Relaxed structures: In(101) on TaN(10−11) (ε-TaN structure)

The metal film is strained to fit the substrate, and the learned potential PET-MAD placed it. DFT then relaxed the substrate's upper half and the film's two nearest planes, with the rest of the film rigid.

The strained film alone (44 In atoms), relaxed in r2SCAN+rVV10:
44
Lattice="-3.6825 -4.6691 0 16.421 -9.3381 0 0 0 30.0786" pbc="T T F"
In 3.991 -4.913 16.641
In 11.904 -11.285 16.704
In 15.088 -10.079 16.7
In 9.278 -9.171 16.672
In 3.376 -8.304 16.702
In 12.42 -7.935 16.736
In 6.622 -7.071 16.713
In 0.812 -6.166 16.719
In 9.802 -5.779 16.706
In -1.851 -4.08 16.7
In 1.323 -2.803 16.687
In 3.253 -3.045 19.243
In 10.672 -12.818 19.256
In 13.828 -11.555 19.266
In 8.052 -10.677 19.285
In 11.19 -9.395 19.326
In 5.413 -8.548 19.28
In 8.545 -7.307 19.297
In 2.773 -6.399 19.305
In 5.923 -5.129 19.307
In 0.06 -4.311 19.318
In 0.569 -0.935 19.303
In 12.647 -13.114 21.784
In 9.996 -10.992 21.784
In 13.163 -9.719 21.784
In 7.345 -8.87 21.784
In 10.512 -7.596 21.784
In 4.694 -6.747 21.784
In -1.123 -5.898 21.784
In 7.861 -5.474 21.784
In 2.044 -4.625 21.784
In 5.21 -3.352 21.784
In -0.607 -2.503 21.784
In 12.055 -11.124 24.483
In 6.237 -10.275 24.483
In 15.221 -9.85 24.483
In 9.404 -9.001 24.483
In 3.586 -8.152 24.483
In 12.57 -7.728 24.483
In 6.753 -6.879 24.483
In 0.935 -6.03 24.483
In 4.102 -4.757 24.483
In -1.716 -3.908 24.483
In 1.451 -2.635 24.483

The substrate's slab alone (48 N and 48 Ta atoms), relaxed in r2SCAN+rVV10:
96
Lattice="-3.6825 -4.6691 0 16.421 -9.3381 0 0 0 30.0786" pbc="T T F"
N 12.594 -12.288 5.5
N 4.383 -7.619 5.5
N 10.33 -7.619 5.5
N 2.119 -2.95 5.5
Ta 10.709 -12.15 6.058
Ta 2.498 -7.481 6.058
Ta 8.444 -7.481 6.058
Ta 0.234 -2.812 6.058
N 6.807 -8.893 6.328
N 12.754 -8.893 6.328
N -1.403 -4.224 6.328
N 4.543 -4.224 6.328
Ta 7.552 -10.759 6.385
Ta 13.498 -10.759 6.385
Ta -0.659 -6.09 6.385
Ta 5.288 -6.09 6.385
Ta 4.743 -9.269 6.712
Ta 10.69 -9.269 6.712
Ta -3.467 -4.6 6.712
Ta 2.479 -4.6 6.712
N 9.376 -10.986 7.314
N 1.165 -6.317 7.314
N 7.112 -6.317 7.314
N -1.099 -1.648 7.314
N 11.289 -12.959 7.854
N 3.079 -8.29 7.854
N 9.025 -8.29 7.854
N 0.815 -3.621 7.854
Ta 6.928 -8.174 8.383
Ta 12.874 -8.174 8.383
Ta -1.283 -3.505 8.383
Ta 4.664 -3.505 8.383
Ta 12.169 -11.386 8.793
N 5.325 -9.565 8.791
N 11.272 -9.565 8.791
Ta 3.958 -6.717 8.793
Ta 9.905 -6.717 8.793
N -2.885 -4.896 8.791
N 3.061 -4.896 8.791
Ta 1.694 -2.048 8.793
Ta 9.197 -9.961 9.193
Ta 15.143 -9.961 9.193
Ta 0.986 -5.292 9.193
Ta 6.933 -5.292 9.193
N 13.944 -11.672 9.752
N 5.734 -7.003 9.752
N 11.68 -7.003 9.752
N 3.47 -2.334 9.752
N 7.594 -8.984 10.275
N 13.541 -8.984 10.275
N -0.616 -4.315 10.275
N 5.33 -4.315 10.275
Ta 5.509 -8.867 10.835
Ta 11.456 -8.867 10.835
Ta -2.702 -4.198 10.835
Ta 3.245 -4.198 10.835
Ta 10.734 -12.083 11.234
N 9.859 -10.251 11.237
Ta 2.523 -7.414 11.234
Ta 8.47 -7.414 11.234
N 1.648 -5.582 11.237
N 7.595 -5.582 11.237
Ta 0.259 -2.745 11.234
N -0.616 -0.912 11.237
Ta 7.775 -10.647 11.644
Ta 13.721 -10.647 11.644
Ta -0.436 -5.978 11.644
Ta 5.511 -5.978 11.644
N 12.514 -12.366 12.174
N 4.304 -7.697 12.174
N 10.25 -7.697 12.174
N 2.039 -3.028 12.174
N 6.203 -9.643 12.714
N 12.149 -9.643 12.714
N -2.008 -4.974 12.714
N 3.939 -4.974 12.714
Ta 9.988 -9.612 13.316
Ta 15.934 -9.612 13.316
Ta 1.777 -4.943 13.316
Ta 7.724 -4.943 13.316
Ta 7.154 -8.07 13.642
Ta 13.1 -8.07 13.642
Ta -1.057 -3.401 13.642
Ta 4.89 -3.401 13.642
N 8.414 -10.998 13.7
N 14.361 -10.998 13.7
N 0.204 -6.329 13.7
N 6.15 -6.329 13.7
Ta 12.238 -11.41 13.97
Ta 4.028 -6.741 13.97
Ta 9.974 -6.741 13.97
Ta 1.764 -2.072 13.97
N 11.179 -12.975 14.527
N 2.969 -8.306 14.527
N 8.915 -8.306 14.527
N 0.705 -3.637 14.527

The strained film alone (44 In atoms), relaxed in r2SCAN+rVV10:
44
Lattice="-3.6825 -4.6691 0 16.421 -9.3381 0 0 0 30.0786" pbc="T T F"
In 9.862 -12.242 16.668
In 13.029 -10.969 16.668
In 7.212 -10.12 16.668
In 10.378 -8.846 16.668
In 4.561 -7.997 16.668
In 7.727 -6.724 16.668
In 1.91 -5.875 16.668
In 5.077 -4.602 16.668
In -0.741 -3.753 16.668
In 2.426 -2.479 16.668
In -0.225 -0.357 16.668
In 11.829 -12.469 19.246
In 9.178 -10.346 19.246
In 12.345 -9.073 19.246
In 6.527 -8.224 19.246
In 9.694 -6.951 19.246
In 3.876 -6.102 19.246
In -1.941 -5.253 19.246
In 7.043 -4.828 19.246
In 1.225 -3.979 19.246
In 4.392 -2.706 19.246
In -1.426 -1.857 19.246
In 11.168 -10.597 21.723
In 5.351 -9.748 21.723
In 14.335 -9.324 21.723
In 8.518 -8.475 21.723
In 2.7 -7.626 21.723
In 11.684 -7.201 21.723
In 5.867 -6.352 21.723
In 0.049 -5.503 21.723
In 3.216 -4.23 21.723
In -2.602 -3.381 21.723
In 0.565 -2.108 21.723
In 10.06 -12.002 24.422
In 13.227 -10.729 24.422
In 7.409 -9.88 24.422
In 10.576 -8.606 24.422
In 4.759 -7.758 24.422
In 7.925 -6.484 24.422
In 2.108 -5.635 24.422
In 5.274 -4.362 24.422
In -0.543 -3.513 24.422
In 2.623 -2.24 24.422
In -0.027 -0.117 24.422
